Relaxed structures: amorphous SiO2/HfO2 with an oxide layer of 75% Zr and 25% Cs

Each slab has the added oxide between SiO2 below and HfO2 above. Learned potentials melted, quenched and relaxed it. DFT then relaxed only its middle, for up to 12 steps.

A slab (Cs2Hf24O109Si24Zr6), relaxed in r2SCAN:
165
Lattice="10.5 0 0 0 10.5 0 0 0 29" pbc="T T F"
O 1.223 1.496 5.098
O 0.797 4.043 5.091
O 8.543 4.627 5.067
O 10.306 6.548 5.089
O 5.775 4.204 5.328
O 3.434 2.932 5.382
O 0.224 9.252 5.427
Si 10.056 5 5.571
Si 1.808 2.898 5.707
Si 1.114 0.074 5.879
Si 7.151 4.893 5.891
O 6.842 6.506 5.923
O 2.092 7.518 5.919
O 2.669 10.062 5.933
Si 0.482 7.724 5.971
O 4.549 8.046 6.229
Si 4.738 3.371 6.285
Si 3.081 8.616 6.567
Si 5.918 7.465 6.86
O 5.706 2.26 7.055
O 0.391 0.531 7.247
O 10.038 4.964 7.202
O 1.788 3.089 7.344
O 7.397 4.171 7.338
O 6.677 8.809 7.342
O 8.363 1.619 7.432
O 4.088 4.281 7.481
O 0.072 7.45 7.546
Si 7.131 2.637 7.822
Si 9.507 0.617 8.055
O 2.691 8.867 8.132
Si 2.647 4.184 8.217
O 1.87 5.605 8.206
Si 0.286 5.98 8.227
O 5.611 6.534 8.152
O 8.942 9.605 8.159
Si 7.537 9.067 8.687
O 6.974 2.803 9.398
O 6.63 10.215 9.448
O 9.854 1.049 9.592
O 7.387 7.756 9.605
Si 3.267 8.667 9.607
Si 5.927 6.959 9.698
O 2.417 3.919 9.816
O 0.041 5.552 9.786
O 4.494 7.725 9.938
O 3.865 10.162 10.135
Si 1.058 4.504 10.632
Si 5.522 10.392 10.639
O 2.035 8.707 10.659
O 5.35 1.461 10.889
Si 6.548 2.547 10.927
O 0.212 3.149 10.873
O 6.175 6.019 10.917
O 1.586 0.833 10.985
Si 0.104 1.544 10.952
Si 2.527 10.107 11.405
O 7.81 1.962 11.686
O 5.901 3.74 11.733
O 5.772 9.457 11.855
O 1.537 5.234 11.977
Cs 9.121 8.197 12.339
O 9.968 1.092 12.373
Si 6.155 5.229 12.36
Cs 3.374 2.705 12.8
O 3.184 9.966 12.79
Si 8.573 1.652 13.088
O 7.534 5.303 13.151
O 4.822 5.559 13.184
Si 1.122 5.143 13.61
O 0.777 3.592 13.814
O 6.742 8.124 13.839
Zr 5.054 9.352 13.854
O 7.86 0.525 13.995
O 0.051 6.286 13.954
O 8.62 2.908 14.104
O 4.868 0.677 14.572
O 2.292 5.501 14.717
O 4.181 7.884 14.843
Zr 8.243 4.905 15.079
Zr 4.27 5.904 15.075
Si 7.097 7.602 15.327
O 8.634 7.043 15.448
O 2.34 1.965 15.468
O 6.322 6.134 15.577
Hf 0.536 2.785 15.727
O 4.734 3.856 15.714
Zr 7.812 1.489 15.843
O 9.771 1.363 16.039
O 10.019 4.64 15.963
Hf 4.204 1.874 16.074
Zr 0.408 6.7 16.116
O 7.332 3.466 16.241
O 6.614 8.876 16.214
O 1.75 8.202 16.444
O 6.04 1.142 16.81
O 3.829 0.366 17.628
Hf 5.989 4.35 17.61
O 1.133 2.868 17.684
O 1.246 5.673 17.699
O 9.988 7.554 17.721
O 4.154 5.577 17.782
O 7.475 5.62 17.831
O 8.027 0.443 17.879
Hf 2.423 9.333 17.939
Hf 6 9.839 17.895
O 4.131 2.938 17.997
O 0.671 10.389 18.116
Hf 2.511 4.183 18.37
O 4.499 8.487 18.372
Zr 9.336 9.374 18.534
O 7.356 8.549 18.771
O 6.49 3.118 19.08
O 9.513 2.714 19.344
O 2.203 7.943 19.345
Hf 0.663 1.614 19.382
Hf 0.524 6.71 19.44
Hf 4.085 6.838 19.424
Hf 4.019 1.495 19.48
Hf 7.85 1.761 19.512
Hf 7.829 6.68 19.451
O 5.851 0.41 19.769
O 2.523 0.213 19.892
O 2.383 2.779 19.852
O 2.474 5.493 19.95
O 5.895 5.941 19.908
O 9.465 0.285 20.02
O 9.463 5.509 19.952
O 9.568 8.086 20.028
O 0.687 1.461 21.588
O 4.194 1.457 21.582
O 7.699 1.457 21.583
O 0.697 6.713 21.596
O 4.203 6.712 21.588
O 7.698 6.71 21.592
O 0.694 4.187 21.786
O 4.198 4.184 21.773
O 7.697 4.183 21.782
O 0.692 9.432 21.788
O 4.193 9.432 21.782
O 7.697 9.43 21.784
Hf 2.443 0.049 22.071
Hf 5.946 0.046 22.065
Hf 9.443 0.05 22.072
Hf 2.448 5.303 22.072
Hf 5.947 5.301 22.07
Hf 9.445 5.302 22.078
Hf 0.693 2.714 23.172
Hf 4.196 2.714 23.164
Hf 7.694 2.71 23.169
Hf 0.695 7.965 23.182
Hf 4.196 7.963 23.175
Hf 7.695 7.962 23.178
O 2.443 1.422 23.539
O 5.946 1.418 23.534
O 9.441 1.419 23.545
O 2.454 6.671 23.547
O 5.946 6.668 23.548
O 2.448 3.862 23.594
O 5.942 3.86 23.595
O 9.443 3.861 23.602
O 9.444 6.67 23.554
O 2.444 9.114 23.602
O 5.945 9.112 23.598
O 9.443 9.113 23.606

A slab (Cs2Hf24O109Si24Zr6), relaxed in r2SCAN:
165
Lattice="10.5 0 0 0 10.5 0 0 0 30" pbc="T T F"
O 4.267 8.167 5.45
O 5.078 5.465 5.504
O 4.216 2.88 5.578
O 3.462 0.288 5.693
O 9.48 2.924 5.89
O 6.843 3.628 5.942
O 1.594 2.156 5.972
Si 5.203 6.975 6.129
O 1.657 8.867 6.089
Si 3.172 1.799 6.249
Si 5.261 3.991 6.204
O 6.788 7.422 6.232
Si 3.259 9.254 6.2
O 10.28 0.239 6.325
O 8.656 5.58 6.413
Si 0.085 1.847 6.521
Si 8.335 3.964 6.517
O 9.494 8.159 6.461
Si 0.212 9.227 6.812
Si 8.275 7.118 6.893
O 4.516 6.729 7.569
O 4.916 3.97 7.816
O 3.715 9.208 7.771
O 3.427 1.845 7.86
O 0.013 2.103 8.123
O 8.313 3.641 8.098
O 0.502 9.185 8.431
O 8.092 7.309 8.514
Si 3.869 7.798 8.569
Cs 6.819 9.804 8.658
Si 4.4 2.756 8.789
Si 9.313 2.744 8.991
O 2.362 7.375 8.996
O 5.733 1.923 9.184
Si 0.996 8.08 9.539
O 10.396 6.915 9.611
O 8.287 1.635 9.691
O 3.475 3.347 9.924
O 4.735 7.911 9.938
Si 8.834 7.288 9.985
O 9.859 3.736 10.114
Si 6.911 2.19 10.417
O 8.29 5.936 10.691
O 8.568 8.656 10.665
O 1.23 8.706 11.018
O 7.412 3.608 11.056
Si 8.807 4.499 11.118
O 4.115 5.608 11.062
Si 3.51 4.136 11.333
Si 4.513 7.144 11.391
O 6.313 1.387 11.694
O 1.986 4.178 11.849
O 4.53 3.257 12.205
O 3.338 7.837 12.236
O 5.854 7.294 12.26
O 9.772 4.581 12.425
Si 1.741 7.979 12.398
O 1.055 6.515 12.478
Si 0.846 4.941 12.717
Si 5.199 1.911 12.812
O 4.181 0.764 13.236
Cs 8.507 9.259 13.345
O 7.692 6.056 13.646
Si 6.183 6.599 13.713
O 1.381 8.778 13.722
O 5.064 5.457 13.966
O 0.983 4.39 14.216
O 5.807 2.326 14.287
O 0.205 0.213 14.887
O 8.926 3.202 14.868
O 3.27 3.416 14.938
O 6.101 7.723 14.892
Zr 8.746 5.159 15.134
O 10.22 6.469 15.181
Si 1.286 9.532 15.181
Zr 4.324 0.784 15.304
Zr 5.161 4.018 15.326
Si 1.899 4.019 15.501
O 2.731 10.177 15.556
O 5.92 10.184 15.684
Zr 10.046 1.876 15.759
O 6.839 5.033 15.954
Si 6.153 8.698 16.217
O 1.134 2.882 16.347
O 2.02 5.367 16.433
O 0.808 8.569 16.383
O 4.416 1.967 16.94
O 4.505 5.017 16.987
Zr 0.422 6.677 17.006
O 7.535 8.31 17.001
O 9.104 5.546 17.242
O 4.983 8.114 17.207
O 9.223 1.303 17.355
Zr 6.193 6.15 17.53
Hf 3.051 5.284 18.363
O 2.172 7.195 18.539
O 6.585 4.632 18.709
Hf 3.776 1.531 18.805
O 0.883 5.049 18.761
O 2.432 10.428 18.765
O 2.823 3.37 18.943
O 4.88 10.282 18.857
O 7.477 10.447 18.873
Hf 3.799 8.587 19.012
Hf 8.465 8.683 18.99
O 4.573 6.558 19.059
O 7.371 6.923 19.122
O 10.012 7.272 19.085
Hf 8.974 1.36 19.294
O 8.577 3.325 19.331
Hf 8.942 5.267 19.293
O 10.004 9.975 19.63
O 0.252 1.886 20.083
O 5.31 1.897 20.07
Hf 1.299 0.05 20.39
Hf 6.54 3.488 20.416
Hf 1.291 3.599 20.381
Hf 1.107 6.74 20.378
Hf 6.219 10.411 20.43
Hf 5.967 6.571 20.636
O 5.091 8.544 20.597
O 2.504 5.32 20.791
O 2.23 8.625 20.765
O 2.597 1.634 20.874
O 7.669 1.55 20.935
O 5.16 4.835 20.933
O 10.341 5.14 20.878
O 7.728 8.809 20.861
O 7.704 5.262 20.976
O 1.332 3.424 22.547
O 6.58 3.425 22.547
O 1.332 6.925 22.545
O 6.582 6.921 22.545
O 1.332 10.426 22.545
O 6.582 10.423 22.546
O 3.86 3.428 22.745
O 9.11 3.419 22.746
O 3.861 6.926 22.744
O 9.111 6.922 22.743
O 3.86 10.425 22.746
O 9.112 10.422 22.745
Hf 2.749 1.676 23.03
Hf 7.999 1.671 23.031
Hf 2.749 5.177 23.03
Hf 8 5.172 23.03
Hf 2.749 8.674 23.03
Hf 8 8.673 23.03
Hf 0.086 3.42 24.133
Hf 5.335 3.425 24.134
Hf 0.085 6.921 24.132
Hf 5.337 6.923 24.132
Hf 0.088 10.421 24.133
Hf 5.335 10.423 24.133
O 1.383 1.672 24.503
O 6.63 1.673 24.502
O 1.383 5.175 24.504
O 6.634 5.176 24.505
O 1.383 8.673 24.503
O 6.632 8.676 24.502
O 4.189 1.677 24.558
O 9.442 1.67 24.558
O 4.192 5.177 24.557
O 9.443 5.171 24.555
O 4.191 8.674 24.557
O 9.442 8.671 24.557

A slab (Cs2Hf24O109Si24Zr6), relaxed in r2SCAN:
165
Lattice="10.5 0 0 0 10.5 0 0 0 30" pbc="T T F"
O 6.141 0.869 5.453
O 5.346 5.989 5.631
O 4.824 8.987 5.574
O 8.602 1.873 5.74
O 6.362 3.542 5.68
O 3.577 0.885 6.074
Si 7.016 2.098 6.08
Si 4.957 0.007 6.181
O 0.947 1.643 6.214
O 10.083 3.88 6.203
Si 5.143 7.518 6.241
O 1.465 5.712 6.308
O 9.335 6.486 6.264
Si 9.977 2.309 6.549
Si 5.979 4.816 6.61
O 6.708 7.78 6.721
Si 10.425 5.354 6.759
Si 2.174 0.802 6.894
O 1.809 9.721 6.866
Si 7.979 6.825 7.139
O 3.753 7.246 7.104
O 7.331 5.355 7.329
Si 2.366 6.455 7.458
O 6.782 2.084 7.693
O 5.356 10.391 7.779
O 5.014 4.557 7.89
O 1.222 7.476 8.004
O 9.706 1.882 8.095
Si 1.21 9.049 8.213
O 10.347 5.186 8.375
Si 6.513 0.741 8.55
O 2.41 1.189 8.49
O 8.545 7.534 8.459
O 10.334 9.829 8.489
O 2.702 5.34 8.585
O 7.905 10.429 8.568
Si 9.359 0.531 8.93
Si 4.13 4.897 9.206
O 2.123 9.324 9.525
Si 2.51 0.348 9.887
O 6.131 1.213 10.037
Si 10.393 5.041 10.007
Si 8.473 7.192 10.008
O 3.984 3.551 10.084
O 4.58 6.114 10.201
O 0.214 3.502 10.401
O 8.88 5.636 10.369
O 9.235 0.975 10.467
O 6.99 7.567 10.524
O 3.876 0.212 10.69
O 9.531 8.162 10.725
O 1.423 1.115 10.777
O 0.868 5.831 11.057
Si 5.295 0.678 11.314
Si 0.964 2.495 11.445
Si 3.879 3.371 11.697
Si 4.284 6.311 11.805
O 5.99 9.757 11.762
Si 6.582 8.269 11.932
Si 9.155 0.964 12.102
O 4.793 2.079 12.125
O 2.314 3.163 12.086
O 2.859 6.982 12.172
Si 9.545 8.493 12.315
O 4.4 4.769 12.363
O 10.327 2.092 12.546
Si 1.335 6.426 12.528
O 5.437 7.24 12.509
O 9.85 10.038 12.48
O 7.712 1.354 12.641
O 7.972 8.207 12.824
Cs 7.583 4.335 12.872
O 0.219 7.569 12.94
O 1.51 5.495 13.827
O 2.06 0.621 13.941
O 5.376 0.41 14.137
Zr 3.726 1.506 14.586
O 9.131 0.551 14.758
O 4.696 3.315 14.791
Zr 7.213 0.944 14.888
Zr 0.466 1.353 14.96
O 10.067 3.258 15.146
O 2.098 2.844 15.369
Cs 4.116 8.463 15.392
O 7.225 2.837 15.705
Zr 1.74 4.692 15.718
O 3.753 0.802 16.401
Zr 5.528 3.937 16.416
O 3.639 5.403 16.404
Zr 8.866 3.877 16.524
O 7.144 5.247 16.493
O 10.471 5.421 16.513
O 6.817 0.167 16.654
O 0.626 0.493 16.691
O 5.427 2.42 18.047
O 9.007 2.392 18.058
O 1.863 4.828 18.151
O 1.84 7.336 18.222
O 5.404 7.39 18.209
Hf 3.591 1.08 18.304
O 5.344 4.913 18.308
O 8.856 7.371 18.298
O 1.847 2.213 18.356
O 8.854 4.888 18.375
Hf 3.567 6.041 18.423
O 8.891 10.336 18.437
Hf 7.041 0.699 18.52
Hf 0.11 6.051 18.495
Hf 7.139 6.092 18.526
Hf 0.233 0.778 18.573
O 2.288 10.174 18.839
O 5.075 10.315 18.886
Hf 1.867 3.528 19.826
Hf 5.377 3.515 19.849
Hf 1.769 8.556 19.832
Hf 5.477 8.591 19.82
Hf 8.897 8.762 19.769
Hf 8.886 3.45 19.852
O 0.14 4.635 20.013
O 7.111 4.639 20.035
O 3.592 4.722 20.012
O 0.153 9.79 20.023
O 7.142 9.775 20.02
O 3.713 2.136 20.23
O 7.127 2.1 20.191
O 3.629 7.564 20.203
O 0.069 2.101 20.28
O 0.124 7.298 20.254
O 7.1 7.3 20.259
O 1.878 3.241 21.941
O 5.372 3.244 21.939
O 8.88 3.241 21.938
O 1.877 8.491 21.936
O 5.372 8.493 21.936
O 8.88 8.491 21.933
O 1.881 0.715 22.131
O 5.38 0.718 22.13
O 8.881 0.716 22.132
O 1.883 5.963 22.132
O 5.38 5.967 22.131
O 8.882 5.965 22.125
Hf 0.132 1.833 22.423
Hf 3.63 1.835 22.424
Hf 7.131 1.833 22.422
Hf 0.133 7.082 22.419
Hf 3.63 7.084 22.422
Hf 7.132 7.083 22.417
Hf 1.881 4.498 23.525
Hf 5.38 4.5 23.522
Hf 8.882 4.499 23.518
Hf 1.88 9.746 23.521
Hf 5.38 9.75 23.52
Hf 8.881 9.745 23.519
O 3.632 0.399 23.95
O 7.13 0.397 23.949
O 0.131 3.205 23.894
O 3.63 3.208 23.895
O 7.13 3.208 23.89
O 0.13 5.648 23.948
O 7.134 5.649 23.946
O 0.13 8.454 23.888
O 3.628 8.457 23.892
O 7.131 8.457 23.885
O 0.132 0.396 23.95
O 3.633 5.65 23.952

A slab (Cs2Hf24O109Si24Zr6), relaxed in r2SCAN:
165
Lattice="10.5 0 0 0 10.5 0 0 0 29" pbc="T T F"
O 1.266 4.502 5.008
O 0.423 7.21 5.116
O 9.204 5.132 5.185
O 2.024 1.841 5.333
O 6.231 4.824 5.373
O 7.524 7.031 5.441
O 1.295 9.807 5.401
O 6.347 9.361 5.522
Si 0.225 5.643 5.572
O 9.134 9.117 5.556
O 3.734 3.728 5.717
Si 2.143 3.384 5.837
Si 7.704 5.474 5.779
Si 0.193 8.676 5.841
O 3.873 10.435 5.925
Si 7.675 8.526 6.003
Si 2.305 0.413 6.067
Si 4.957 4.532 6.401
Si 5.14 9.681 6.598
O 4.251 5.845 7.039
O 0.579 5.734 7.166
O 7.866 5.01 7.328
O 4.654 8.32 7.337
O 1.551 3.405 7.379
O 0.396 8.59 7.433
O 5.615 3.677 7.618
O 7.579 8.41 7.628
O 2.048 0.667 7.65
O 5.914 10.472 7.799
O 7.849 2.363 8.067
Si 7.139 3.821 8.147
Si 4.088 7.032 8.127
Si 1.022 4.642 8.29
O 2.556 7.418 8.477
Si 7.001 9.549 8.623
O 10.338 1.385 8.848
Si 1.189 8.236 8.781
Si 1.283 0.678 9.063
Si 8.745 1.495 9.146
O 8.233 10.478 9.075
O 2.29 4.781 9.341
O 10.276 4.677 9.358
O 4.963 6.624 9.384
O 1.291 9.626 9.591
O 6.949 4.31 9.678
O 0.318 7.271 9.734
O 6.334 8.997 9.973
O 2.084 1.434 10.218
Si 10.059 5.988 10.347
O 8.478 6.306 10.405
O 4.478 0.293 10.527
O 8.559 2.104 10.627
O 3.902 3.063 10.725
Si 2.883 4.336 10.815
Si 7.351 5.269 10.905
Si 3.493 1.505 11.047
Si 4.769 6.676 10.986
Si 5.312 9.525 11.122
O 3.581 5.689 11.39
O 4.376 8.196 11.413
O 6.166 6.132 11.587
O 1.748 3.978 11.893
O 0.039 5.834 11.871
Si 7.797 2.64 11.951
O 7.923 4.257 12.042
O 6.294 2.117 12.181
O 6.079 9.811 12.499
O 3.272 1.166 12.603
Cs 1.518 8.634 12.711
Si 0.825 4.846 12.944
O 8.459 1.868 13.248
O 10.353 3.772 13.629
Zr 6.676 0.749 13.694
O 3.691 3.838 13.958
O 1.518 5.811 14.033
Zr 3.487 2.03 14.426
O 10.385 10.438 14.434
Zr 10.196 1.927 14.496
Cs 7.913 5.503 15.003
O 1.627 1.949 15.051
O 10.057 7.59 15.106
O 7.791 10.333 15.095
O 5.345 1.175 15.165
Hf 3.552 4.88 15.702
O 3.105 6.911 15.825
Zr 9.711 9.346 15.94
O 5.466 4.526 15.982
Hf 1.107 6.621 15.999
O 5.153 8.514 15.993
O 9.975 2.244 16.392
O 1.509 4.628 16.392
O 3.522 2.865 16.456
Zr 6.441 9.796 16.586
O 7.515 2.89 16.685
O 8.012 8.496 16.867
O 0.984 8.689 16.878
Hf 5.56 2.812 17.015
Zr 1.381 2.73 17.152
Hf 4.466 7.406 17.536
O 3.754 5.491 17.79
O 9.358 0.223 17.899
O 6.3 0.88 17.925
O 2.139 0.988 17.882
Hf 8.624 2.221 18.133
O 9.28 6.226 18.099
O 1.506 6.604 18.093
O 6.207 6.277 18.205
Si 1.555 8.217 18.348
O 3.134 8.518 18.54
O 5.88 8.835 18.486
O 10.302 3.351 18.577
Hf 7.778 7.442 18.604
O 5.291 3.383 18.851
O 2.398 3.297 19.157
O 7.912 3.736 19.405
Hf 2.65 5.254 19.488
O 0.563 8.724 19.49
Hf 9.591 4.975 19.626
Hf 2.622 1.374 19.681
Hf 6.167 4.878 19.739
Hf 9.723 10.129 19.8
Hf 6.301 10.382 19.759
O 8.023 8.982 19.872
O 7.989 1.028 20.123
O 4.502 0.8 20.216
O 0.771 0.964 20.295
O 0.858 5.762 20.297
O 4.397 5.94 20.267
O 7.872 6.145 20.272
O 2.652 4.883 21.892
O 6.156 4.875 21.895
O 9.652 4.878 21.892
O 2.647 10.129 21.892
O 6.154 10.126 21.897
O 9.644 10.129 21.895
O 2.652 2.153 22.094
O 6.153 2.15 22.101
O 9.65 2.154 22.096
O 2.65 7.406 22.078
O 6.149 7.399 22.086
O 9.648 7.403 22.082
Hf 0.899 1.039 22.381
Hf 4.4 1.039 22.388
Hf 7.901 1.036 22.389
Hf 0.899 6.288 22.37
Hf 4.398 6.286 22.376
Hf 7.899 6.284 22.376
Hf 2.653 3.625 23.478
Hf 6.154 3.621 23.483
Hf 9.654 3.624 23.48
Hf 2.649 8.869 23.471
Hf 6.15 8.867 23.476
Hf 9.649 8.868 23.474
O 0.901 4.914 23.843
O 4.4 4.912 23.848
O 0.895 10.158 23.846
O 4.395 10.157 23.85
O 0.903 2.473 23.909
O 4.402 2.473 23.915
O 7.904 2.471 23.917
O 7.904 4.912 23.851
O 0.9 7.718 23.898
O 4.397 7.717 23.902
O 7.899 7.715 23.902
O 7.898 10.156 23.856

A slab (Cs2Hf24O109Si24Zr6), relaxed in r2SCAN:
165
Lattice="10.5 0 0 0 10.5 0 0 0 30" pbc="T T F"
O 4.432 2.27 5.455
O 1.666 3.479 5.572
O 6.175 0.134 5.741
O 9.395 3.806 5.8
O 7.003 2.709 5.873
O 8.606 9.774 6.124
Si 5.783 1.675 6.183
Si 3.135 2.977 6.189
O 7.207 5.324 6.415
O 6.801 7.912 6.397
O 0.163 8.031 6.447
Si 0.353 3.848 6.524
Si 7.929 3.869 6.526
Si 7.053 9.508 6.567
O 0.58 0.2 6.681
O 3.737 4.37 6.754
O 2.503 6.864 6.9
Si 10.016 9.482 6.864
O 0.433 5.36 7.141
O 2.725 1.775 7.194
Si 6.63 6.561 7.302
Si 0.928 6.899 7.353
Si 3.577 5.791 7.499
O 5.041 6.431 7.591
Si 1.262 1.297 7.684
O 0.365 2.667 7.67
O 5.627 1.62 7.817
O 8.175 3.65 8.113
O 6.676 9.743 8.14
O 9.646 9.429 8.432
O 7.392 6.573 8.747
Si 6.426 0.661 8.875
O 2.892 5.455 8.931
O 0.65 7.372 8.909
O 1.536 0.612 9.112
O 7.923 1.244 9.137
Si 8.602 2.663 9.454
Si 10.165 8.507 9.635
O 10.045 1.983 9.981
Si 7.467 7.154 10.236
O 5.831 0.394 10.332
Si 0.539 0.764 10.39
O 8.955 7.806 10.448
O 6.314 8.259 10.413
Si 2.838 5.414 10.532
O 0.113 9.675 10.706
O 8.059 3.299 10.83
O 3.935 4.298 10.925
O 3.218 6.876 11.132
O 1.39 5.009 11.177
Si 5.77 9.546 11.231
O 7.349 6.005 11.354
O 4.154 9.395 11.378
O 1.321 1.146 11.718
Si 3.57 8.105 12.109
O 5.602 2.673 12.244
Si 4.291 3.586 12.326
Si 0.655 4.875 12.639
O 9.687 5.547 12.59
O 6.603 9.592 12.609
Zr 7.532 2.618 12.662
O 3.026 2.742 12.79
Si 8.102 5.929 12.793
O 8.679 0.979 12.863
Si 1.606 2.068 13.002
O 0.491 3.287 13.05
O 2.334 8.385 13.085
O 4.701 7.59 13.169
Zr 8.735 9.532 13.349
O 4.515 4.804 13.38
O 7.98 7.39 13.493
O 7.493 4.622 13.618
O 1.541 5.601 13.778
O 1.625 1.092 14.284
Zr 3.329 6.298 14.299
O 10.495 9.252 14.276
Zr 6.009 8.596 14.606
O 6.832 2.26 14.667
Zr 1.868 9.639 14.702
O 5.073 10.487 14.842
O 7.777 9.523 15.018
Zr 5.769 4.323 15.088
O 5.865 6.599 15.323
Si 5.559 1.453 15.391
O 4.546 2.718 15.35
O 3.359 7.864 15.615
O 3.84 5.29 15.958
Cs 9.488 6.802 16.126
Cs 9.49 1.55 16.261
O 1.827 9.735 16.65
O 5.75 8.606 16.842
O 6.455 4.288 16.917
O 6.018 1.225 16.962
Hf 4.582 6.899 16.986
Hf 5.938 10.136 18.09
O 3.984 0.151 18.527
O 3.569 7.904 18.545
O 7.886 0.113 18.6
O 10.414 5.539 18.576
Hf 2.181 9.512 18.572
O 0.363 0.234 18.674
Hf 5.904 3.875 18.716
O 7.954 7.963 18.744
O 7.762 2.768 18.812
O 4.876 5.689 18.77
O 0.568 8.16 18.821
O 3.775 3.093 18.919
O 0.893 3.086 19.026
Hf 9.383 9.336 19.234
Hf 9.23 4.196 19.411
O 7.338 5.128 19.443
Si 2.35 3.676 19.539
O 2.354 5.257 19.969
O 5.874 0.23 20.167
Hf 4.101 1.305 20.244
Hf 0.55 6.63 20.195
Hf 3.962 6.809 20.231
Hf 0.577 1.363 20.334
Hf 7.623 1.37 20.283
Hf 7.662 6.855 20.336
O 2.304 0.226 20.373
O 9.337 0.202 20.723
O 5.811 2.728 20.651
O 9.406 2.704 20.806
O 5.787 7.604 20.752
O 2.288 7.792 20.813
O 9.417 7.999 20.828
O 2.392 2.707 20.88
O 9.392 5.499 20.862
O 0.594 1.478 22.46
O 4.095 1.482 22.46
O 7.602 1.478 22.461
O 0.593 6.728 22.461
O 4.092 6.73 22.459
O 7.602 6.729 22.461
O 0.594 4.006 22.656
O 4.09 4.009 22.653
O 7.591 4.006 22.658
O 0.59 9.256 22.66
O 4.09 9.257 22.656
O 7.587 9.255 22.659
Hf 2.341 2.894 22.943
Hf 5.84 2.896 22.945
Hf 9.342 2.893 22.944
Hf 2.339 8.145 22.945
Hf 5.838 8.145 22.947
Hf 9.339 8.143 22.947
Hf 0.591 0.23 24.046
Hf 4.091 0.231 24.045
Hf 7.591 0.229 24.045
Hf 0.593 5.479 24.045
Hf 4.091 5.48 24.044
Hf 7.594 5.48 24.045
O 2.34 1.525 24.416
O 5.843 1.525 24.415
O 9.343 1.523 24.418
O 2.341 6.776 24.418
O 5.842 6.774 24.415
O 9.343 6.774 24.42
O 2.343 4.334 24.47
O 5.839 4.335 24.469
O 9.343 4.333 24.468
O 2.341 9.585 24.471
O 5.837 9.583 24.473
O 9.338 9.583 24.47
